Relaxed crystal structures

Ti2CoCuSn2 (P-4m2), relaxed in r2SCAN:
{"group": "P-4m2", "cell": {"a": 4.187, "c": 5.982}, "sites": [["Co", "1a", 0, 0, 0], ["Cu", "1c", 0.5, 0.5, 0.5], ["Sn", "2g", 0, 0.5, 0.2527], ["Ti", "2g", 0, 0.5, 0.7714]]}

Hf2IrCuSn2 (P-4m2), relaxed in r2SCAN:
{"group": "P-4m2", "cell": {"a": 4.418, "c": 6.269}, "sites": [["Ir", "1a", 0, 0, 0], ["Cu", "1c", 0.5, 0.5, 0.5], ["Sn", "2g", 0, 0.5, 0.2565], ["Hf", "2g", 0, 0.5, 0.7547]]}

Hf2CoCuSn2 (Pmn21), relaxed in r2SCAN:
{"group": "Pmn2_1", "cell": {"a": 4.016, "b": 6.703, "c": 7.971}, "sites": [["Hf", "2a", 0, 0.7697, 0.7], ["Hf", "2a", 0, 0.2465, 0.8558], ["Co", "2a", 0, 0.0092, 0.4213], ["Cu", "2a", 0, 0.5134, 0.1366], ["Sn", "2a", 0, 0.918, 0.1084], ["Sn", "2a", 0, 0.4141, 0.4478]]}
